Relaxed structures: InAl3S4

Biaxial strain was applied to InAl3S4 in the (0001) plane. Positive strain is tensile. Indices refer to the conventional cell of the ordered crystal (P63mc). The atoms and the rest of the lattice relaxed, so that the only stress is the imposed one.

InAl3S4 (P63mc), relaxed in HSE06+D3 (VASP):
{"group": "P6_3mc", "cell": {"a": 3.622, "c": 32.594}, "sites": [["Al", "2a", 0, 0, 0.0789], ["Al", "2b", "1/3", "2/3", 0.2451], ["Al", "2b", "1/3", "2/3", 0.3242], ["In", "2a", 0, 0, 0.4969], ["S", "2a", 0, 0, 0.2137], ["S", "2a", 0, 0, 0.355], ["S", "2b", "1/3", "2/3", 0.1096], ["S", "2b", "1/3", "2/3", 0.9568]]}

InAl3S4 (P63mc), +1% biaxial strain in the (0001) plane, relaxed in HSE06+D3 (VASP):
{"group": "P6_3mc", "cell": {"a": 3.659, "c": 32.452}, "sites": [["Al", "2a", 0, 0, 0.079], ["Al", "2b", "1/3", "2/3", 0.2449], ["Al", "2b", "1/3", "2/3", 0.3244], ["In", "2a", 0, 0, 0.4967], ["S", "2a", 0, 0, 0.214], ["S", "2a", 0, 0, 0.3547], ["S", "2b", "1/3", "2/3", 0.1094], ["S", "2b", "1/3", "2/3", 0.9571]]}

InAl3S4 (P63mc), +1% biaxial strain in the (0001) plane, relaxed in rev-vdW-DF2 (VASP):
{"group": "P6_3mc", "cell": {"a": 3.678, "c": 31.627}, "sites": [["Al", "2a", 0, 0, 0.0803], ["Al", "2b", "1/3", "2/3", 0.2438], ["Al", "2b", "1/3", "2/3", 0.3256], ["In", "2a", 0, 0, 0.4957], ["S", "2a", 0, 0, 0.2114], ["S", "2a", 0, 0, 0.3573], ["S", "2b", "1/3", "2/3", 0.112], ["S", "2b", "1/3", "2/3", 0.9539]]}

InAl3S4 (P63mc), +1% biaxial strain in the (0001) plane, relaxed in r2SCAN+D3(BJ) (VASP):
{"group": "P6_3mc", "cell": {"a": 3.661, "c": 31.697}, "sites": [["Al", "2a", 0, 0, 0.0803], ["Al", "2b", "1/3", "2/3", 0.2439], ["Al", "2b", "1/3", "2/3", 0.3252], ["In", "2a", 0, 0, 0.4962], ["S", "2a", 0, 0, 0.2123], ["S", "2a", 0, 0, 0.356], ["S", "2b", "1/3", "2/3", 0.1111], ["S", "2b", "1/3", "2/3", 0.9552]]}

InAl3S4 (P63mc), +2% biaxial strain in the (0001) plane, relaxed in HSE06+D3 (VASP):
{"group": "P6_3mc", "cell": {"a": 3.695, "c": 32.284}, "sites": [["Al", "2a", 0, 0, 0.0793], ["Al", "2b", "1/3", "2/3", 0.2447], ["Al", "2b", "1/3", "2/3", 0.3245], ["In", "2a", 0, 0, 0.4965], ["S", "2a", 0, 0, 0.2142], ["S", "2a", 0, 0, 0.3544], ["S", "2b", "1/3", "2/3", 0.1092], ["S", "2b", "1/3", "2/3", 0.9573]]}

InAl3S4 (P63mc), +2% biaxial strain in the (0001) plane, relaxed in rev-vdW-DF2 (VASP):
{"group": "P6_3mc", "cell": {"a": 3.715, "c": 31.433}, "sites": [["Al", "2a", 0, 0, 0.0806], ["Al", "2b", "1/3", "2/3", 0.2436], ["Al", "2b", "1/3", "2/3", 0.3258], ["In", "2a", 0, 0, 0.4954], ["S", "2a", 0, 0, 0.2116], ["S", "2a", 0, 0, 0.3572], ["S", "2b", "1/3", "2/3", 0.1119], ["S", "2b", "1/3", "2/3", 0.954]]}

InAl3S4 (P63mc), +2% biaxial strain in the (0001) plane, relaxed in r2SCAN+D3(BJ) (VASP):
{"group": "P6_3mc", "cell": {"a": 3.697, "c": 31.506}, "sites": [["Al", "2a", 0, 0, 0.0805], ["Al", "2b", "1/3", "2/3", 0.2437], ["Al", "2b", "1/3", "2/3", 0.3255], ["In", "2a", 0, 0, 0.4959], ["S", "2a", 0, 0, 0.2125], ["S", "2a", 0, 0, 0.3559], ["S", "2b", "1/3", "2/3", 0.1109], ["S", "2b", "1/3", "2/3", 0.9553]]}

InAl3S4 (P63mc), +3% biaxial strain in the (0001) plane, relaxed in HSE06+D3 (VASP):
{"group": "P6_3mc", "cell": {"a": 3.731, "c": 32.107}, "sites": [["Al", "2a", 0, 0, 0.0796], ["Al", "2b", "1/3", "2/3", 0.2445], ["Al", "2b", "1/3", "2/3", 0.3247], ["In", "2a", 0, 0, 0.4963], ["S", "2a", 0, 0, 0.2144], ["S", "2a", 0, 0, 0.3542], ["S", "2b", "1/3", "2/3", 0.1091], ["S", "2b", "1/3", "2/3", 0.9575]]}

InAl3S4 (P63mc), +3% biaxial strain in the (0001) plane, relaxed in rev-vdW-DF2 (VASP):
{"group": "P6_3mc", "cell": {"a": 3.751, "c": 31.212}, "sites": [["Al", "2a", 0, 0, 0.0808], ["Al", "2b", "1/3", "2/3", 0.2435], ["Al", "2b", "1/3", "2/3", 0.3262], ["In", "2a", 0, 0, 0.495], ["S", "2a", 0, 0, 0.2118], ["S", "2a", 0, 0, 0.3572], ["S", "2b", "1/3", "2/3", 0.1117], ["S", "2b", "1/3", "2/3", 0.9539]]}

InAl3S4 (P63mc), +3% biaxial strain in the (0001) plane, relaxed in r2SCAN+D3(BJ) (VASP):
{"group": "P6_3mc", "cell": {"a": 3.733, "c": 31.311}, "sites": [["Al", "2a", 0, 0, 0.0808], ["Al", "2b", "1/3", "2/3", 0.2435], ["Al", "2b", "1/3", "2/3", 0.3257], ["In", "2a", 0, 0, 0.4956], ["S", "2a", 0, 0, 0.2126], ["S", "2a", 0, 0, 0.3558], ["S", "2b", "1/3", "2/3", 0.1108], ["S", "2b", "1/3", "2/3", 0.9554]]}

InAl3S4 (P63mc), +3% biaxial strain in the (0001) plane, other dimensions held, relaxed in HSE06+D3 (VASP):
{"group": "P6_3mc", "cell": {"a": 3.731, "c": 32.607}, "sites": [["Al", "2a", 0, 0, 0.0787], ["Al", "2b", "1/3", "2/3", 0.2453], ["Al", "2b", "1/3", "2/3", 0.3244], ["In", "2a", 0, 0, 0.4966], ["S", "2a", 0, 0, 0.2156], ["S", "2a", 0, 0, 0.3535], ["S", "2b", "1/3", "2/3", 0.1078], ["S", "2b", "1/3", "2/3", 0.9584]]}

InAl3S4 (P63mc), +3% biaxial strain in the (0001) plane, other dimensions held, relaxed in rev-vdW-DF2 (VASP):
{"group": "P6_3mc", "cell": {"a": 3.751, "c": 31.818}, "sites": [["Al", "2a", 0, 0, 0.0802], ["Al", "2b", "1/3", "2/3", 0.244], ["Al", "2b", "1/3", "2/3", 0.3254], ["In", "2a", 0, 0, 0.4958], ["S", "2a", 0, 0, 0.2127], ["S", "2a", 0, 0, 0.3559], ["S", "2b", "1/3", "2/3", 0.1107], ["S", "2b", "1/3", "2/3", 0.9554]]}

InAl3S4 (P63mc), +3% biaxial strain in the (0001) plane, other dimensions held, relaxed in r2SCAN+D3(BJ) (VASP):
{"group": "P6_3mc", "cell": {"a": 3.733, "c": 31.884}, "sites": [["Al", "2a", 0, 0, 0.08], ["Al", "2b", "1/3", "2/3", 0.2442], ["Al", "2b", "1/3", "2/3", 0.3251], ["In", "2a", 0, 0, 0.4962], ["S", "2a", 0, 0, 0.2137], ["S", "2a", 0, 0, 0.3547], ["S", "2b", "1/3", "2/3", 0.1097], ["S", "2b", "1/3", "2/3", 0.9566]]}
